Relaxed crystal structures

CaLu2Se4 (Fd-3m), relaxed in r2SCAN+rVV10:
{"group": "Fd-3m", "origin": 2, "cell": {"a": 11.756}, "sites": [["Lu", "16c", 0, 0, 0], ["Ca", "8b", 0.375, 0.375, 0.375], ["Se", "32e", 0.2384, 0.2384, 0.2384]]}

CaY2Se4 (Fd-3m), relaxed in r2SCAN+rVV10:
{"group": "Fd-3m", "origin": 2, "cell": {"a": 11.933}, "sites": [["Y", "16c", 0, 0, 0], ["Ca", "8b", 0.375, 0.375, 0.375], ["Se", "32e", 0.2396, 0.2396, 0.2396]]}

Ca2SiSe4 (Fd-3m), relaxed in r2SCAN+rVV10:
{"group": "Fd-3m", "origin": 2, "cell": {"a": 11.293}, "sites": [["Ca", "16c", 0, 0, 0], ["Si", "8b", 0.375, 0.375, 0.375], ["Se", "32e", 0.2577, 0.2577, 0.2577]]}

Mg2HfSe4 (Fd-3m), relaxed in r2SCAN+rVV10:
{"group": "Fd-3m", "origin": 2, "cell": {"a": 11.115}, "sites": [["Mg", "16c", 0, 0, 0], ["Hf", "8b", 0.375, 0.375, 0.375], ["Se", "32e", 0.2444, 0.2444, 0.2444]]}

Lu2BeSe4 (Fd-3m), relaxed in r2SCAN+rVV10:
{"group": "Fd-3m", "origin": 2, "cell": {"a": 10.953}, "sites": [["Lu", "16c", 0, 0, 0], ["Be", "8b", 0.375, 0.375, 0.375], ["Se", "32e", 0.2535, 0.2535, 0.2535]]}
